Relaxed structures: NaHF2

In NaHF2, a fraction x of the F atoms was replaced by Cl. Every composition used one cell of 8 atoms with 4 of these sites, and the atoms and the lattice relaxed.

NaHF2 (Pnnm), relaxed in r2SCAN (our DFT code):
{"group": "Pnnm", "cell": {"a": 4.69, "b": 5.494, "c": 3.378}, "sites": [["F", "4g", 0.1989, 0.3819, 0], ["H", "2c", 0, 0.5, 0], ["Na", "2a", 0, 0, 0]]}

NaHF2 (Pnnm), relaxed in PBEsol (our DFT code):
{"group": "Pnnm", "cell": {"a": 4.717, "b": 5.559, "c": 3.433}, "sites": [["F", "4g", 0.199, 0.3828, 0], ["H", "2c", 0, 0.5, 0], ["Na", "2a", 0, 0, 0]]}

NaHF2 (Pnnm), relaxed in AM05 (VASP):
{"group": "Pnnm", "cell": {"a": 4.76, "b": 5.617, "c": 3.475}, "sites": [["F", "4g", 0.1982, 0.3843, 0], ["H", "2c", 0, 0.5, 0], ["Na", "2a", 0, 0, 0]]}

NaHF2 (Pnnm), relaxed in r2SCAN+D3(BJ)-ATM (our DFT code):
{"group": "Pnnm", "cell": {"a": 4.68, "b": 5.472, "c": 3.354}, "sites": [["F", "4g", 0.199, 0.3812, 0], ["H", "2c", 0, 0.5, 0], ["Na", "2a", 0, 0, 0]]}

NaHF2 (Pnnm), relaxed in LDA (SIESTA):
{"group": "Pnnm", "cell": {"a": 4.599, "b": 5.4, "c": 3.302}, "sites": [["F", "4g", 0.2028, 0.3773, 0], ["H", "2c", 0, 0.5, 0], ["Na", "2a", 0, 0, 0]]}

Na2H2ClF3 (Pm), relaxed in PBEsol (our DFT code):
{"group": "Pm", "cell": {"a": 4.892, "b": 3.627, "c": 6.525, "beta": 91.47}, "sites": [["Cl", "1a", 0.7815, 0, 0.3675], ["F", "1a", 0.2059, 0, 0.6447], ["F", "1b", 0.289, 0.5, 0.0393], ["F", "1b", 0.7056, 0.5, 0.8829], ["H", "1a", 0.041, 0, 0.5368], ["H", "1b", 0.4911, 0.5, 0.9747], ["Na", "1a", 0.9973, 0, 0.9806], ["Na", "1b", 0.4886, 0.5, 0.5735]]}

Na2H2ClF3 (Pm), relaxed in r2SCAN+D3(BJ)-ATM (our DFT code):
{"group": "Pm", "cell": {"a": 4.792, "b": 3.598, "c": 6.363, "beta": 93.27}, "sites": [["Cl", "1a", 0.7775, 0, 0.3593], ["F", "1a", 0.2098, 0, 0.6535], ["F", "1b", 0.2971, 0.5, 0.0507], ["F", "1b", 0.7056, 0.5, 0.8765], ["H", "1a", 0.0429, 0, 0.5432], ["H", "1b", 0.4908, 0.5, 0.979], ["Na", "1a", 0.9969, 0, 0.9779], ["Na", "1b", 0.4795, 0.5, 0.5598]]}

NaHClF (Pmn21), relaxed in r2SCAN (our DFT code) (doubtful: two programs disagree under PBEsol):
{"group": "Pmn2_1", "cell": {"a": 3.924, "b": 4.963, "c": 6.545}, "sites": [["Cl", "2a", 0, 0.9646, 0.3487], ["F", "2a", 0, 0.548, 0.6278], ["H", "2a", 0, 0.7131, 0.5376], ["Na", "2a", 0, 0.695, 0.9859]]}

NaHClF (Pmn21), relaxed in PBEsol (our DFT code) (doubtful: two programs disagree under PBEsol):
{"group": "Pmn2_1", "cell": {"a": 3.916, "b": 5.07, "c": 6.491}, "sites": [["Cl", "2a", 0, 0.9629, 0.3542], ["F", "2a", 0, 0.5484, 0.6254], ["H", "2a", 0, 0.7157, 0.5327], ["Na", "2a", 0, 0.6983, 0.9877]]}

NaHClF (Pmn21), relaxed in AM05 (VASP):
{"group": "Pmn2_1", "cell": {"a": 3.976, "b": 5.17, "c": 6.558}, "sites": [["Cl", "2a", 0, 0.9593, 0.3589], ["F", "2a", 0, 0.549, 0.6228], ["H", "2a", 0, 0.7146, 0.5298], ["Na", "2a", 0, 0.7034, 0.9885]]}

NaHClF (Pmn21), relaxed in r2SCAN+D3(BJ)-ATM (our DFT code):
{"group": "Pmn2_1", "cell": {"a": 3.888, "b": 4.918, "c": 6.511}, "sites": [["Cl", "2a", 0, 0.965, 0.3474], ["F", "2a", 0, 0.548, 0.629], ["H", "2a", 0, 0.7149, 0.538], ["Na", "2a", 0, 0.6902, 0.9856]]}

NaHClF (Pmn21), relaxed in LDA (SIESTA):
{"group": "Pmn2_1", "cell": {"a": 3.743, "b": 4.873, "c": 6.268}, "sites": [["Cl", "2a", 0, 0.9707, 0.3479], ["F", "2a", 0, 0.55, 0.6314], ["H", "2a", 0, 0.7343, 0.5319], ["Na", "2a", 0, 0.6689, 0.9887]]}

Na2H2Cl3F (Pm), unstable to distortion according to a learned potential, relaxed in PBEsol (our DFT code):
{"group": "Pm", "cell": {"a": 5.559, "b": 4.086, "c": 6.69, "beta": 93.2}, "sites": [["Cl", "1a", 0.2095, 0, 0.3783], ["Cl", "1b", 0.2741, 0.5, 0.8456], ["Cl", "1b", 0.7267, 0.5, 0.1378], ["F", "1a", 0.8114, 0, 0.6169], ["H", "1a", 0.9577, 0, 0.5305], ["H", "1b", 0.498, 0.5, 0.0002], ["Na", "1a", 0.003, 0, 0.9895], ["Na", "1b", 0.5197, 0.5, 0.5013]]}

Na2H2Cl3F (Pm), unstable to distortion according to a learned potential, relaxed in r2SCAN+D3(BJ)-ATM (our DFT code):
{"group": "Pm", "cell": {"a": 5.525, "b": 4.014, "c": 6.657, "beta": 93.5}, "sites": [["Cl", "1a", 0.2126, 0, 0.375], ["Cl", "1b", 0.2725, 0.5, 0.8423], ["Cl", "1b", 0.7245, 0.5, 0.139], ["F", "1a", 0.8101, 0, 0.6157], ["H", "1a", 0.9544, 0, 0.5318], ["H", "1b", 0.4978, 0.5, 0.0028], ["Na", "1a", 0.0035, 0, 0.9889], ["Na", "1b", 0.5247, 0.5, 0.5044]]}

NaHCl2 (Pnnm), relaxed in r2SCAN (our DFT code):
{"group": "Pnnm", "cell": {"a": 5.852, "b": 6.867, "c": 4.123}, "sites": [["Cl", "4g", 0.213, 0.3645, 0], ["H", "2c", 0, 0.5, 0], ["Na", "2a", 0, 0, 0]]}

NaHCl2 (Pnnm), relaxed in AM05 (VASP):
{"group": "Pnnm", "cell": {"a": 5.9, "b": 6.997, "c": 4.261}, "sites": [["Cl", "4g", 0.2124, 0.3677, 0], ["H", "2c", 0, 0.5, 0], ["Na", "2a", 0, 0, 0]]}

NaHCl2 (Pnnm), relaxed in r2SCAN+D3(BJ)-ATM (our DFT code):
{"group": "Pnnm", "cell": {"a": 5.825, "b": 6.824, "c": 4.07}, "sites": [["Cl", "4g", 0.2131, 0.3631, 0], ["H", "2c", 0, 0.5, 0], ["Na", "2a", 0, 0, 0]]}

NaHCl2 (Pnnm), relaxed in optB88-vdW (CP2K):
{"group": "Pnnm", "cell": {"a": 5.834, "b": 6.92, "c": 4.118}, "sites": [["Cl", "4g", 0.2138, 0.3617, 0], ["H", "2c", 0, 0.5, 0], ["Na", "2a", 0, 0, 0]]}

NaHCl2 (Pnnm), relaxed in LDA (SIESTA):
{"group": "Pnnm", "cell": {"a": 5.691, "b": 6.728, "c": 3.987}, "sites": [["Cl", "4g", 0.2186, 0.3575, 0], ["H", "2c", 0, 0.5, 0], ["Na", "2a", 0, 0, 0]]}
